Relaxed structures from a DFT study of an O vacancy near the interface of amorphous Al2O3 on amorphous InGaZnO4

They can include metastable forms and reference structures, such as a clean host or a free molecule. Learned potentials proposed many of the starting structures, and made any amorphous part.

A reaction's end (Al52Ga20HIn20O157Zn20, charge +1), relaxed in r2SCAN:
270
Lattice="11 0 0 0 11 0 0 0 25.6374" pbc="T T T"
O 7.53 9.494 0.224
O 0.284 9.908 0.232
Ga 8.295 3.736 0.309
In 2.522 3.907 0.469
Zn 6.955 0.283 0.724
Zn 3.548 0.555 0.718
O 5.681 7.181 0.674
Ga 5.761 5.297 1.004
In 9.383 9.114 1.012
O 8.914 5.319 1.139
In 3.555 7.51 1.087
O 5.866 3.235 1.151
In 10.906 6.147 1.195
O 1.378 7.709 1.153
O 3.864 5.3 1.387
O 9.07 2.638 1.607
Zn 10.977 2.89 1.635
O 0.395 0.965 1.73
O 3.087 2.223 1.69
O 3.331 9.833 1.654
Zn 1.44 9.633 1.851
O 0.894 4.477 2.185
O 5.859 0.402 2.417
O 8.747 10.643 2.418
O 9.563 7.602 2.513
Ga 5.832 2.24 2.635
O 6.29 5.463 2.863
Zn 8.415 5.848 2.994
Ga 10.325 0.311 3.059
O 4.15 7.602 3.104
Zn 4.359 4.816 3.284
Ga 2.853 2.065 3.493
Zn 8.889 2.908 3.498
O 0.357 9.746 3.513
In 4.225 9.841 3.554
O 0.864 6.714 3.721
O 7.146 2.291 3.938
O 4.585 2.886 3.9
Ga 1.023 4.865 4.041
Ga 10.607 8.031 3.983
In 7.294 10.897 4.075
O 9.592 4.57 4.178
In 5.947 7.165 4.223
O 2.942 0.415 4.253
Zn 2.666 7.149 4.274
O 6.038 9.24 4.302
O 1.56 3.012 4.353
O 10.058 1.453 4.48
O 2.989 5.233 4.553
O 7.886 6.723 4.904
Zn 1.553 10.263 5.042
O 2.878 8.859 5.117
O 8.669 10.051 5.43
Ga 5.78 2.52 5.496
Zn 0.172 2.811 5.693
O 6.322 0.781 5.777
O 10.498 8.074 5.794
In 8.539 4.835 5.967
O 0.755 4.901 6.02
O 4.961 6.807 6.066
O 6.582 4.065 6.207
In 9.666 0.554 6.446
In 2.757 4.116 6.371
In 8.485 8.175 6.46
O 4.156 2.453 6.55
O 0.693 10.747 6.702
Zn 0.187 6.553 6.806
In 3.808 8.284 6.917
Zn 2.832 0.956 7.021
O 9.674 2.776 6.994
O 1.537 2.486 7.151
Zn 5.567 5.417 7.264
O 4.078 10.385 7.29
O 9.174 6.248 7.402
O 1.668 7.709 7.605
In 6.308 10.845 7.603
O 6.968 8.819 7.737
Ga 0.753 9.335 7.901
O 8.352 0.524 8.07
O 3.956 4.574 8.07
Ga 4.36 2.731 8.528
In 7.936 2.75 8.502
O 5.995 1.839 8.575
O 10.076 9.082 8.664
In 0.294 3.06 8.753
Zn 8.219 5.515 9.027
O 4.205 8.292 9.014
O 3.298 1.178 9.099
O 6.104 5.993 9.113
Ga 3.852 10.216 9.207
O 1.939 9.776 9.333
O 10.907 1.159 9.519
O 9.774 4.288 9.63
Zn 2.225 7.641 9.579
In 6.318 8.158 9.632
O 5.675 10.38 9.778
In 9.319 10.919 9.87
O 1.74 3.871 10.004
Zn 1.61 0.548 10.091
Ga 4.726 5.263 10.21
O 8.274 7.117 10.238
Ga 9.965 7.918 10.17
O 4.576 3.396 10.35
O 0.494 6.967 10.409
Zn 6.082 1.272 10.492
O 8.067 1.554 10.507
H 10.074 4.394 10.563
O 3.238 6.397 10.678
Ga 2.925 2.975 11.18
O 9.731 9.416 11.303
In 1.315 5.355 11.555
O 2.168 1.392 11.699
O 3.389 9.344 11.791
O 5.47 5.915 11.885
Ga 4.246 7.496 11.92
O 5.907 8.48 11.938
In 9.052 2.611 11.964
Zn 7.551 6.258 11.975
O 10.801 3.71 12.084
O 5.248 1.206 12.205
O 8.105 4.484 12.379
Zn 5.02 10.309 12.355
O 2.874 4.224 12.505
O 10.159 1.024 12.876
Ga 0.995 1.256 13.097
Ga 9.804 8.942 13.092
O 8.313 7.73 13.204
Ga 2.305 9.103 13.3
Zn 4.386 4.92 13.392
O 0.561 8.263 13.392
O 3.293 7.316 13.458
O 0.612 5.576 13.585
Ga 5.918 2.021 13.673
O 7.799 2.155 13.785
Al 10.972 3.986 13.848
Ga 6.705 8.431 13.759
O 1.564 10.738 13.925
O 5.878 3.824 13.973
O 6.262 10.189 14.047
Al 7.734 4.08 14.062
O 1 2.628 14.291
Al 0.659 6.95 14.606
O 9.488 9.883 14.615
O 9.46 3.861 14.806
In 9.32 0.99 14.868
O 7.453 5.587 15.026
O 3.139 9.209 15.068
O 5.749 7.614 15.212
O 4.152 5.687 15.322
Al 3.669 7.493 15.296
O 5.32 1.444 15.359
O 10.226 7.195 15.583
O 1.992 6.753 15.693
Al 1.988 10.414 15.672
Al 6.178 10.916 15.659
O 3.074 3.4 15.826
Al 5.833 5.702 15.852
Al 8.661 6.464 16.032
Al 1.399 2.536 16.071
Al 2.48 5.051 16.096
Al 9.86 8.926 16.077
O 7.816 0.272 16.238
O 2.238 1.006 16.284
O 0.694 4.264 16.323
O 10.543 1.875 16.406
Al 4.596 2.754 16.407
O 8.212 8.209 16.369
O 0.489 9.642 16.368
Al 9.857 3.58 16.655
O 5.758 4.088 16.759
O 5.536 9.745 16.791
Al 6.535 8.22 16.934
O 8.08 2.773 17.201
O 8.914 5.121 17.18
O 3.962 7.664 17.278
O 6.632 6.395 17.373
Al 7.291 4.277 17.619
O 2.736 10.161 17.66
Al 7.9 1.133 17.785
Al 4.199 9.305 17.847
O 4.299 1.922 17.92
O 2.589 5.222 17.863
Al 2.633 1.051 18.139
O 1.533 2.542 18.088
Al 0.988 9.572 18.086
Al 2.758 6.881 18.344
O 10.286 3.478 18.511
Al 1.137 4.315 18.509
O 10.185 9.075 18.544
O 1.386 7.941 18.566
O 6.485 0.527 18.655
Al 10.896 1.786 18.708
O 6.76 8.505 18.715
O 9.335 0.794 18.751
O 0.1 5.741 18.839
O 0.874 0.184 18.851
Al 7.203 6.781 19.141
Al 9.457 5.027 19.213
O 7.462 4.713 19.324
O 8.938 6.814 19.337
Al 10.694 7.418 19.264
Al 5.112 1.503 19.472
O 4.556 9.338 19.632
Al 9.483 10.28 19.657
Al 6.387 9.964 19.795
O 3.342 0.873 19.883
O 3.465 6.751 19.958
O 1.847 4.257 20.301
O 5.954 6.383 20.347
O 0.44 1.89 20.49
O 5.978 2.791 20.46
O 7.996 10.176 20.522
Al 0.979 0.175 20.74
Al 4.848 7.757 20.749
Al 6.15 4.614 20.77
O 5.566 0.341 20.887
O 9.775 4.697 20.944
O 2.077 9.742 20.859
Al 2.938 5.461 21.03
O 0.113 7.455 20.992
Al 3.764 10.466 20.956
O 10.448 10.341 21.091
Al 1.304 3.021 21.451
O 6.205 8.769 21.471
O 4.37 4.571 21.628
Al 6.585 1.65 21.824
Al 0.064 5.769 21.81
Al 1.669 8.152 21.769
O 3.62 8.237 22.02
Al 7.59 9.614 22.146
O 1.836 6.269 22.157
O 8.255 2.333 22.255
O 7.188 4.85 22.285
Al 8.866 4.18 22.38
O 2.685 2.454 22.493
O 1.006 0.427 22.563
O 0.452 3.982 22.638
O 3.87 10.932 22.772
Al 4.132 3.374 22.914
Al 10.611 10.218 22.88
O 6.98 0.097 23.026
O 9.058 9.074 23.008
O 5.596 2.394 23.136
O 9.79 5.928 23.098
Al 2.473 0.856 23.316
O 0.76 8.82 23.281
O 5.022 6.423 23.642
Al 4.135 7.891 23.643
Al 6.587 5.764 23.68
Al 9.279 7.453 23.764
Al 5.344 10.817 23.765
Al 8.698 1.71 23.871
O 9.999 0.53 24.202
O 9.314 3.535 24.21
O 7.575 7.167 24.2
Al 0.091 3.959 24.325
O 5.335 9.111 24.267
O 4.048 3.483 24.692
O 2.823 8.019 24.789
O 2.164 0.559 24.989
Al 5.701 2.619 25.016
Al 1.033 8.37 25.019
O 6.713 4.616 25.069
O 7.498 1.954 25.179
O 0.977 5.172 25.229
O 10.253 7.654 25.242
Al 6.54 8.217 25.205
O 5.192 0.801 25.257
O 0.603 2.599 25.344
Al 0.446 0.747 25.495

A reaction's end (Al52Ga20HIn20O157Zn20, charge +1), relaxed in r2SCAN:
270
Lattice="11 0 0 0 11 0 0 0 25.6374" pbc="T T T"
Ga 8.289 3.732 0.32
O 7.569 9.481 0.257
O 0.272 9.917 0.262
In 2.568 3.951 0.506
Zn 6.912 0.251 0.683
Zn 3.537 0.553 0.677
O 5.727 7.18 0.701
Ga 5.689 5.29 1.096
O 8.966 5.31 1.096
In 3.58 7.511 1.084
O 1.39 7.715 1.142
In 9.408 9.089 1.083
O 5.862 3.23 1.198
In 10.945 6.137 1.155
O 3.836 5.386 1.337
O 9.057 2.644 1.637
O 3.347 9.827 1.601
O 3.1 2.213 1.66
Zn 10.966 2.886 1.651
O 0.403 0.965 1.77
Zn 1.472 9.633 1.851
O 0.908 4.467 2.198
O 5.851 0.315 2.381
O 9.655 7.519 2.549
Ga 5.825 2.138 2.612
O 8.816 10.567 2.55
O 6.387 5.526 2.915
Zn 8.46 5.781 2.945
Ga 10.393 0.29 3.139
O 4.308 7.713 3.09
Ga 2.868 2.04 3.452
Zn 8.874 2.83 3.54
O 0.42 9.705 3.525
In 4.303 9.9 3.478
O 1.09 6.707 3.736
O 7.144 2.126 3.922
O 4.621 2.72 3.936
Zn 4.984 4.712 4.035
Ga 1.323 4.864 3.987
Ga 10.756 7.951 3.981
O 2.951 0.383 4.183
In 6.076 7.36 4.231
In 7.431 10.935 4.216
O 9.33 4.531 4.264
Zn 2.91 7.118 4.303
O 1.642 2.999 4.38
O 6.056 9.411 4.462
O 10.094 1.431 4.555
O 3.195 5.176 4.618
O 7.922 6.893 5.03
Zn 1.632 10.209 5.023
O 2.98 8.854 5.126
Ga 5.73 2.396 5.547
O 8.778 10.074 5.614
Zn 0.106 2.864 5.657
O 6.184 4.24 5.725
O 10.629 8.033 5.783
O 0.783 4.85 5.913
O 6.625 0.89 6.03
In 8.257 4.983 5.952
O 5.021 6.854 6.027
In 2.732 4.007 6.389
O 4.129 2.329 6.597
In 8.68 8.217 6.649
In 9.808 0.473 6.702
O 0.869 10.696 6.744
Zn 0.242 6.47 6.756
In 3.906 8.32 6.922
Zn 2.744 0.88 7.107
O 9.716 2.582 7.092
O 1.475 2.476 7.185
Zn 5.483 5.446 7.253
O 9.272 6.175 7.42
O 4.173 10.377 7.358
O 1.79 7.596 7.574
H 7.601 4.2 7.702
O 6.999 8.761 7.793
In 6.395 10.797 7.75
Ga 0.839 9.198 7.854
O 3.947 4.521 8.056
O 8.448 0.356 8.368
In 8.082 2.497 8.544
Ga 4.361 2.691 8.537
O 10.137 8.844 8.468
O 6.061 1.929 8.627
In 0.21 3.057 8.79
O 4.278 8.239 9.043
O 3.32 1.143 9.104
Zn 8.342 5.504 9.064
O 6.138 5.894 9.1
O 1.969 9.694 9.317
Ga 3.881 10.147 9.266
O 10.924 1.078 9.429
Zn 2.239 7.501 9.53
O 9.359 3.868 9.631
In 6.354 8.094 9.656
O 5.677 10.406 9.855
Zn 1.632 0.497 10.017
O 1.646 3.909 9.996
Ga 9.985 7.907 10.078
Ga 4.736 5.239 10.215
O 8.291 7.101 10.238
In 9.372 0.158 10.415
O 4.513 3.379 10.366
O 0.472 6.896 10.366
Zn 5.994 1.349 10.55
O 7.938 1.68 10.643
O 3.251 6.353 10.677
Ga 2.842 3.011 11.176
O 9.774 9.335 11.278
O 2.136 1.39 11.621
In 1.162 5.313 11.607
In 9.134 2.989 11.726
O 3.413 9.337 11.745
O 5.47 5.901 11.879
Ga 4.242 7.479 11.896
O 5.926 8.448 11.945
Zn 7.528 6.357 12.008
O 5.168 1.212 12.251
O 10.965 3.617 12.274
Zn 5.034 10.305 12.334
O 8.137 4.636 12.445
O 10.066 0.975 12.475
O 2.804 4.228 12.535
Ga 0.875 1.23 12.927
Ga 9.821 8.935 13.095
O 8.312 7.783 13.237
Ga 2.303 9.098 13.248
Zn 4.362 4.896 13.369
O 3.29 7.337 13.438
O 0.558 8.259 13.384
O 0.496 5.609 13.61
Ga 5.934 2.025 13.669
O 7.803 2.189 13.714
Ga 6.693 8.453 13.787
O 1.512 10.732 13.811
O 5.875 3.837 13.963
O 6.252 10.206 14.046
Al 0.041 3.975 14.087
Al 7.73 4.084 14.069
O 0.8 2.366 14.33
Al 0.622 6.976 14.626
O 9.52 9.98 14.569
In 9.311 1.096 14.771
O 9.399 3.78 14.851
O 7.45 5.603 15.034
O 3.1 9.229 15.039
O 5.721 7.618 15.21
O 4.128 5.69 15.296
Al 3.642 7.507 15.279
O 5.331 1.464 15.362
O 10.197 7.261 15.606
Al 1.926 10.442 15.562
O 1.977 6.762 15.678
Al 6.181 10.937 15.662
O 3.054 3.379 15.769
Al 5.814 5.714 15.825
O 0.67 4.247 15.973
Al 2.451 5.037 16.036
Al 8.632 6.511 16.049
Al 1.382 2.494 16.054
Al 9.825 9.006 16.063
O 7.827 0.322 16.205
O 2.235 0.98 16.273
O 8.17 8.275 16.325
O 0.477 9.678 16.337
Al 4.583 2.766 16.39
O 10.502 1.868 16.499
Al 9.774 3.562 16.675
O 5.731 4.115 16.754
O 5.521 9.756 16.781
Al 6.509 8.234 16.932
O 8.05 2.815 17.245
O 8.916 5.151 17.181
O 3.946 7.664 17.264
O 6.647 6.406 17.359
Al 7.259 4.335 17.623
O 2.737 10.171 17.699
Al 7.887 1.151 17.772
O 2.499 5.207 17.811
Al 4.186 9.306 17.844
O 4.285 1.945 17.908
O 1.531 2.585 18.024
Al 2.629 1.049 18.123
Al 0.995 9.595 18.05
Al 2.724 6.87 18.314
O 10.315 3.524 18.485
O 1.368 7.953 18.53
O 10.178 9.106 18.517
O 6.47 0.537 18.636
Al 10.874 1.789 18.624
Al 1.158 4.302 18.647
O 6.741 8.512 18.708
O 0.864 0.211 18.814
O 9.308 0.817 18.758
O 0.122 5.751 18.887
Al 7.2 6.798 19.15
Al 9.455 5.058 19.209
O 7.459 4.758 19.329
O 8.943 6.847 19.311
Al 10.698 7.449 19.256
Al 5.107 1.529 19.46
O 4.546 9.348 19.632
Al 9.471 10.298 19.645
Al 6.373 9.978 19.791
O 3.33 0.905 19.876
O 3.447 6.737 19.929
O 1.883 4.238 20.34
O 5.942 6.401 20.349
O 0.445 1.924 20.43
O 5.978 2.816 20.451
O 7.986 10.174 20.509
Al 0.969 0.205 20.706
Al 4.831 7.772 20.739
Al 6.146 4.636 20.795
O 5.558 0.366 20.874
O 9.762 4.722 20.94
O 2.071 9.768 20.853
Al 3.755 10.496 20.939
O 0.105 7.493 20.988
Al 2.942 5.481 21.059
O 10.443 10.366 21.073
Al 1.291 2.998 21.478
O 6.186 8.788 21.465
O 4.373 4.59 21.65
Al 6.586 1.67 21.82
Al 0.043 5.798 21.808
Al 1.659 8.18 21.773
O 3.604 8.219 22.016
Al 7.582 9.62 22.139
O 1.809 6.279 22.153
O 8.257 2.346 22.253
O 7.185 4.865 22.307
Al 8.871 4.197 22.392
O 0.991 0.483 22.525
O 2.687 2.464 22.508
O 0.417 3.968 22.638
O 3.862 10.932 22.762
Al 4.135 3.382 22.928
Al 10.603 10.248 22.866
O 6.977 0.107 23.011
O 9.053 9.083 22.995
O 5.604 2.41 23.134
O 9.784 5.95 23.094
Al 2.46 0.857 23.308
O 0.762 8.866 23.281
Al 4.144 7.907 23.645
Al 6.581 5.758 23.725
O 5.025 6.438 23.654
Al 5.342 10.827 23.75
Al 9.276 7.471 23.773
Al 8.697 1.721 23.872
O 9.995 0.532 24.193
O 9.306 3.542 24.215
O 7.581 7.165 24.214
Al 0.094 3.929 24.335
O 5.36 9.122 24.271
O 4.055 3.479 24.701
O 2.828 8.057 24.78
O 2.134 0.541 24.971
Al 5.712 2.654 25.028
Al 1.041 8.403 25.02
O 6.687 4.597 25.107
O 5.191 0.815 25.238
O 7.498 1.952 25.188
O 0.996 5.143 25.218
O 10.263 7.67 25.243
Al 6.559 8.217 25.224
O 0.568 2.577 25.369
Al 0.431 0.744 25.519

A reaction's end (Al52Ga20HIn20O157Zn20, charge +1), relaxed in r2SCAN:
270
Lattice="11 0 0 0 11 0 0 0 25.6374" pbc="T T T"
Ga 8.28 3.725 0.32
O 7.575 9.471 0.269
O 0.274 9.916 0.285
In 2.568 3.951 0.483
Zn 6.911 0.242 0.673
Zn 3.538 0.529 0.667
O 5.731 7.169 0.694
Ga 5.687 5.288 1.104
O 8.96 5.314 1.073
In 10.932 6.141 1.11
In 3.58 7.511 1.085
O 1.387 7.706 1.128
In 9.411 9.085 1.11
O 5.88 3.235 1.205
O 3.832 5.386 1.325
O 3.123 2.212 1.62
O 3.336 9.809 1.596
O 9.039 2.669 1.67
Zn 10.95 2.881 1.665
O 0.402 0.967 1.79
Zn 1.462 9.602 1.888
O 0.897 4.484 2.158
O 5.843 0.306 2.363
Ga 5.822 2.126 2.609
O 9.654 7.496 2.571
O 8.824 10.572 2.564
O 6.404 5.536 2.932
Zn 8.475 5.743 2.931
O 4.346 7.726 3.08
Ga 10.396 0.299 3.17
Ga 2.878 2.027 3.407
In 4.333 9.9 3.459
Zn 8.828 2.874 3.573
O 0.399 9.687 3.565
O 1.165 6.765 3.726
O 7.125 2.098 3.937
O 4.624 2.706 3.932
Ga 1.402 4.898 3.895
Ga 10.76 7.908 4.011
O 2.954 0.368 4.125
Zn 5.045 4.684 4.07
In 6.096 7.364 4.241
In 7.444 10.95 4.228
O 1.669 2.999 4.323
O 9.195 4.57 4.341
Zn 2.985 7.128 4.34
O 10.098 1.491 4.547
O 6.088 9.417 4.468
O 3.242 5.176 4.56
Zn 1.663 10.215 5.009
O 3.023 8.882 5.128
O 7.905 6.981 5.161
Ga 5.705 2.352 5.564
Zn 0.004 2.99 5.572
O 8.892 10.174 5.583
O 0.79 4.862 5.726
O 6.155 4.183 5.811
O 10.543 7.864 5.826
O 4.988 6.868 6.02
O 6.593 0.843 6.051
In 8.201 5.051 6.109
In 2.69 3.918 6.257
O 4.066 2.26 6.56
In 8.634 8.394 6.607
In 9.852 0.586 6.743
Zn 0.526 6.46 6.726
O 0.868 10.691 6.733
In 3.956 8.38 6.937
Zn 2.645 0.899 7.106
O 1.335 2.499 7.119
O 9.559 2.67 7.054
Zn 5.382 5.439 7.26
O 4.136 10.42 7.407
O 1.889 7.692 7.582
O 6.96 8.801 7.817
In 6.324 10.847 7.827
Ga 0.838 9.217 7.871
O 3.806 4.491 7.957
O 10.784 5.5 8.295
O 8.419 0.312 8.372
O 10.125 8.761 8.414
Ga 4.288 2.735 8.482
O 6.046 2.06 8.568
In 8.073 2.431 8.589
In 0.155 3.294 8.72
Zn 8.672 5.482 8.74
O 3.234 1.224 9.074
H 0.183 5.94 9.092
O 5.938 5.895 9.103
O 4.261 8.316 9.095
O 10.804 1.207 9.32
Ga 3.812 10.218 9.315
O 1.899 9.773 9.356
Zn 2.3 7.595 9.575
In 6.335 7.956 9.611
O 9.203 3.811 9.661
Zn 1.505 0.647 9.917
O 5.562 10.585 9.917
O 1.639 3.886 10.05
O 8.34 6.976 10.081
Ga 9.971 7.909 10.074
O 4.495 3.364 10.344
Ga 4.691 5.224 10.304
In 9.362 0.183 10.425
O 0.5 6.936 10.395
Zn 5.902 1.519 10.561
O 7.871 1.636 10.688
O 3.214 6.36 10.727
Ga 2.832 2.962 11.184
O 9.748 9.33 11.251
O 2.103 1.344 11.595
In 1.23 5.313 11.644
In 9.098 2.978 11.732
O 3.425 9.331 11.751
O 5.462 5.902 11.921
Zn 7.56 6.319 11.924
Ga 4.252 7.497 11.916
O 5.952 8.442 11.87
Zn 5.098 10.332 12.203
O 5.117 1.257 12.283
O 10.919 3.664 12.271
O 10.074 0.968 12.444
O 2.85 4.182 12.542
O 8.109 4.621 12.46
Ga 0.877 1.202 12.933
Ga 9.827 8.916 13.072
O 8.313 7.765 13.168
Ga 2.321 9.111 13.258
Zn 4.369 4.885 13.41
O 0.565 8.253 13.371
O 3.296 7.34 13.453
O 0.575 5.595 13.635
Ga 5.931 2.023 13.691
O 7.806 2.182 13.728
Ga 6.699 8.439 13.747
O 1.507 10.722 13.836
O 5.881 3.831 14.009
O 6.266 10.194 14.01
Al 0.034 3.977 14.077
Al 7.73 4.085 14.088
O 0.806 2.373 14.31
O 9.518 9.969 14.538
Al 0.642 6.981 14.628
In 9.304 1.086 14.779
O 9.402 3.791 14.855
O 7.456 5.604 15.045
O 3.104 9.227 15.05
O 5.733 7.617 15.192
O 4.131 5.691 15.311
Al 3.651 7.508 15.289
O 5.338 1.45 15.379
O 10.195 7.252 15.579
Al 1.932 10.432 15.589
Al 6.184 10.914 15.635
O 1.983 6.769 15.7
O 3.057 3.379 15.769
Al 5.821 5.71 15.832
Al 1.383 2.492 16.045
O 0.667 4.239 15.984
Al 2.448 5.035 16.043
Al 9.824 8.998 16.028
Al 8.636 6.503 16.059
O 7.828 0.298 16.199
O 2.234 0.982 16.273
O 8.181 8.273 16.322
O 0.463 9.671 16.341
Al 4.585 2.762 16.396
O 10.502 1.861 16.482
Al 9.784 3.56 16.673
O 5.73 4.114 16.77
O 5.521 9.749 16.768
Al 6.516 8.235 16.925
O 8.052 2.8 17.232
O 8.918 5.143 17.189
O 3.957 7.66 17.267
O 6.653 6.412 17.357
Al 7.265 4.317 17.628
O 2.729 10.161 17.681
Al 7.884 1.137 17.764
O 2.502 5.201 17.817
Al 4.187 9.306 17.838
O 4.278 1.943 17.913
O 1.526 2.58 18.024
Al 2.623 1.047 18.124
Al 0.984 9.585 18.058
Al 2.73 6.865 18.313
O 10.312 3.514 18.486
O 1.372 7.944 18.533
O 10.188 9.099 18.546
O 6.467 0.531 18.634
Al 10.874 1.784 18.629
Al 1.158 4.296 18.648
O 9.308 0.808 18.75
O 6.748 8.516 18.703
O 0.868 0.207 18.812
O 0.121 5.744 18.888
Al 7.202 6.8 19.146
Al 9.455 5.052 19.212
O 7.462 4.748 19.329
O 8.943 6.841 19.312
Al 10.7 7.442 19.265
Al 5.104 1.522 19.461
O 4.545 9.344 19.626
Al 9.47 10.296 19.652
Al 6.372 9.975 19.79
O 3.327 0.894 19.875
O 3.45 6.732 19.93
O 1.884 4.231 20.341
O 5.945 6.398 20.344
O 0.445 1.92 20.428
O 5.98 2.809 20.448
O 7.983 10.178 20.512
Al 0.969 0.201 20.706
Al 4.832 7.766 20.737
Al 6.149 4.632 20.79
O 5.555 0.36 20.874
O 9.762 4.719 20.942
O 2.066 9.761 20.852
Al 3.753 10.485 20.94
O 0.106 7.485 20.997
Al 2.944 5.475 21.058
O 10.44 10.371 21.079
Al 1.292 2.99 21.478
O 6.186 8.784 21.46
O 4.377 4.584 21.642
Al 6.589 1.664 21.816
Al 0.046 5.79 21.814
Al 1.659 8.175 21.777
O 3.606 8.223 22.013
Al 7.582 9.615 22.138
O 1.814 6.273 22.155
O 8.26 2.339 22.251
O 7.186 4.859 22.304
Al 8.87 4.19 22.392
O 0.992 0.485 22.523
O 2.691 2.46 22.508
O 0.414 3.956 22.636
O 3.861 10.928 22.763
Al 4.142 3.376 22.921
Al 10.603 10.25 22.869
O 6.98 0.104 23.01
O 9.053 9.08 22.992
O 5.609 2.404 23.13
O 9.786 5.946 23.099
Al 2.46 0.854 23.308
O 0.763 8.869 23.285
O 5.025 6.438 23.639
Al 4.148 7.909 23.643
Al 6.579 5.753 23.721
Al 5.344 10.826 23.746
Al 9.274 7.469 23.771
Al 8.697 1.712 23.871
O 9.997 0.526 24.198
O 9.303 3.533 24.214
O 7.581 7.159 24.21
Al 0.089 3.914 24.333
O 5.369 9.121 24.27
O 4.062 3.48 24.692
O 2.833 8.063 24.777
O 2.128 0.535 24.969
Al 5.716 2.657 25.026
Al 1.048 8.415 25.024
O 6.681 4.587 25.099
O 5.192 0.814 25.233
O 7.503 1.945 25.192
O 0.998 5.139 25.191
O 10.258 7.681 25.243
Al 6.565 8.212 25.225
O 0.558 2.572 25.381
Al 0.432 0.739 25.536
